Relaxed structures from a DFT study of Ag substituting for Sc at the Σ5 (210)[001] symmetric tilt grain boundary in L12 Al3Sc

They can include metastable forms and reference structures, such as a clean host or a free molecule. Learned potentials proposed many of the starting structures, and made any amorphous part.

A bicrystal and its third vector (AgAl126Sc41), relaxed in r2SCAN:
168
Lattice="12.2598 0 0 0 9.1379 0.0057 0 0.0164 26.3658" pbc="T T T"
Al 2.041 1.535 0.211
Al 6.129 1.535 0.211
Al 10.217 1.535 0.211
Sc -0.001 8.48 0.87
Sc 4.086 8.478 0.862
Sc 8.172 8.478 0.862
Al 2.043 4.007 1.262
Al 6.129 4.007 1.258
Al 10.214 4.007 1.262
Al -0.001 2.269 1.926
Al 4.085 2.268 1.924
Al 8.173 2.268 1.924
Al 2.042 6.928 2.25
Al 6.129 6.931 2.25
Al 10.216 6.928 2.25
Al 2.042 0.461 2.859
Al 6.129 0.463 2.858
Al 10.216 0.461 2.859
Sc -0.001 5.028 2.966
Sc 4.089 5.029 2.961
Sc 8.169 5.029 2.961
Al -0.001 7.798 3.827
Al 4.084 7.8 3.819
Al 8.174 7.8 3.819
Al 2.043 3.204 3.878
Al 6.129 3.202 3.877
Al 10.215 3.204 3.878
Sc -0.001 1.391 4.738
Sc 4.075 1.387 4.746
Sc 8.183 1.387 4.746
Al 2.045 5.932 4.803
Al 6.129 5.928 4.8
Al 10.213 5.932 4.803
Al 6.129 8.697 5.632
Al -0.001 4.117 5.7
Al 4.08 4.119 5.692
Al 8.178 4.119 5.692
Al 2.033 8.687 5.651
Al 10.225 8.687 5.651
Al 2.031 2.291 6.601
Al 6.129 2.294 6.585
Al 10.227 2.291 6.601
Sc -0.001 6.858 6.583
Sc 4.091 6.863 6.582
Sc 8.167 6.863 6.582
Al 4.077 0.466 7.489
Al 8.181 0.466 7.489
Al 2.039 5.048 7.542
Al 6.129 5.029 7.537
Al 10.219 5.048 7.542
Al -0.001 0.438 7.569
Sc -0.001 3.216 8.437
Sc 4.073 3.206 8.438
Sc 8.185 3.206 8.438
Al 2.013 7.809 8.417
Al 6.129 7.785 8.364
Al 10.245 7.809 8.417
Al 2.007 1.346 9.305
Al 10.251 1.346 9.305
Al 6.129 1.393 9.29
Al 4.099 5.928 9.341
Al 8.159 5.928 9.341
Al -0.001 6.029 9.376
Sc 4.132 8.691 10.205
Sc 8.126 8.691 10.205
Al 2.028 4.124 10.309
Al 6.129 4.108 10.311
Al 10.23 4.124 10.309
Al 2.09 6.793 10.918
Al 6.129 6.763 10.935
Al 10.168 6.793 10.918
Al -0.001 2.223 11.185
Al 4.086 2.305 11.235
Al 8.172 2.305 11.235
Al 2.043 0.534 11.846
Al 10.215 0.534 11.846
Al 6.129 0.598 11.918
Ag -0.001 8.01 11.872
Sc -0.001 5.113 12.281
Sc 4.08 5.179 12.286
Sc 8.178 5.179 12.286
Al 2.017 2.993 12.961
Al 10.241 2.993 12.961
Al 6.129 3.055 12.965
Al 2.173 7.63 13.419
Al 6.129 7.643 13.383
Al 10.085 7.63 13.419
Sc 4.088 0.742 14.038
Sc 8.17 0.742 14.038
Sc -0.001 0.77 14.088
Al 2.056 5.146 14.418
Al 10.202 5.146 14.418
Al 6.129 5.165 14.422
Al -0.001 6.902 15.067
Al 4.115 6.898 15.12
Al 8.143 6.898 15.12
Al 2.053 2.266 15.443
Al 6.129 2.257 15.437
Al 10.205 2.266 15.443
Al 2.043 8.724 16.031
Al 6.129 8.725 16.036
Al 10.214 8.724 16.031
Sc -0.001 4.157 16.131
Sc 4.091 4.154 16.149
Sc 8.166 4.154 16.149
Al -0.001 1.395 17.017
Al 4.088 1.385 17.008
Al 8.17 1.385 17.008
Al 2.041 5.983 17.042
Al 10.217 5.983 17.042
Al 6.129 5.978 17.059
Sc -0.001 7.794 17.908
Sc 4.084 7.794 17.918
Sc 8.174 7.794 17.918
Al 2.041 3.261 17.99
Al 6.129 3.256 17.99
Al 10.217 3.261 17.99
Al 2.041 0.496 18.819
Al 6.129 0.494 18.82
Al 10.217 0.496 18.819
Al -0.001 5.066 18.872
Al 4.082 5.067 18.877
Al 8.176 5.067 18.877
Sc -0.001 2.325 19.777
Sc 4.086 2.325 19.774
Sc 8.171 2.325 19.774
Al 2.039 6.891 19.769
Al 6.129 6.893 19.772
Al 10.219 6.891 19.769
Al 2.041 4.152 20.726
Al 6.129 4.152 20.728
Al 10.217 4.152 20.726
Al -0.001 8.718 20.668
Al 4.085 8.719 20.669
Al 8.173 8.719 20.669
Al 2.042 1.39 21.559
Al 6.129 1.389 21.559
Al 10.216 1.39 21.559
Sc -0.001 5.99 21.628
Sc 4.085 5.99 21.627
Sc 8.173 5.99 21.627
Al -0.001 3.258 22.542
Al 4.085 3.258 22.541
Al 8.173 3.258 22.541
Al 2.041 7.803 22.487
Al 6.129 7.805 22.486
Al 10.216 7.803 22.487
Sc -0.001 0.488 23.401
Sc 4.085 0.489 23.401
Sc 8.173 0.489 23.401
Al 2.042 5.061 23.508
Al 6.129 5.064 23.507
Al 10.216 5.061 23.508
Al 2.042 2.386 24.115
Al 6.129 2.389 24.114
Al 10.215 2.386 24.115
Al -0.001 6.869 24.443
Al 4.085 6.871 24.441
Al 8.173 6.871 24.441
Al 2.041 8.609 25.105
Al 6.129 8.61 25.103
Al 10.217 8.609 25.105
Sc -0.001 3.932 25.501
Sc 4.086 3.939 25.496
Sc 8.171 3.939 25.496
Al 2.043 6.136 26.154
Al 6.129 6.137 26.156
Al 10.215 6.136 26.154

A bicrystal and its third vector (AgAl42Sc13), relaxed in r2SCAN:
56
Lattice="4.0866 0 0 0 9.1379 0.0033 0.0001 0.0094 26.3661" pbc="T T T"
Al 2.043 1.539 0.227
Sc 0 8.49 0.871
Al 2.043 4.013 1.272
Al 0 2.273 1.942
Al 2.043 6.949 2.26
Al 2.043 0.474 2.876
Sc 0 5.047 2.963
Al 0 7.822 3.834
Al 2.043 3.219 3.887
Sc 0 1.4 4.773
Al 2.043 5.957 4.807
Al 0 4.141 5.691
Al 2.043 8.704 5.677
Al 2.043 2.319 6.602
Sc 0 6.886 6.583
Al 2.043 5.089 7.54
Al 0 0.455 7.608
Sc 0 3.275 8.415
Al 2.043 7.846 8.484
Al 2.043 1.379 9.268
Al 0 6.047 9.351
Al 2.043 4.094 10.286
Al 2.043 6.692 10.941
Al 0 2.17 11.116
Al 2.043 0.449 11.727
Ag 0 7.976 11.806
Sc 0 4.98 12.256
Al 2.043 2.885 12.923
Al 2.043 7.614 13.483
Sc 0 0.787 14.051
Al 2.043 5.086 14.391
Al 0 6.846 15.118
Al 2.043 2.262 15.436
Al 2.043 8.721 16.03
Sc 0 4.132 16.154
Al 0 1.372 17.011
Al 2.043 5.964 17.04
Sc 0 7.778 17.914
Al 2.043 3.243 17.996
Al 2.043 0.482 18.822
Al 0 5.052 18.881
Sc 0 2.312 19.78
Al 2.043 6.877 19.77
Al 2.043 4.139 20.735
Al 0 8.706 20.673
Al 2.043 1.378 21.566
Sc 0 5.978 21.635
Al 2.043 7.791 22.495
Al 0 3.246 22.551
Sc 0 0.476 23.405
Al 2.043 5.049 23.52
Al 2.043 2.372 24.125
Al 0 6.858 24.452
Al 2.043 8.603 25.112
Sc 0 3.923 25.512
Al 2.043 6.127 26.168
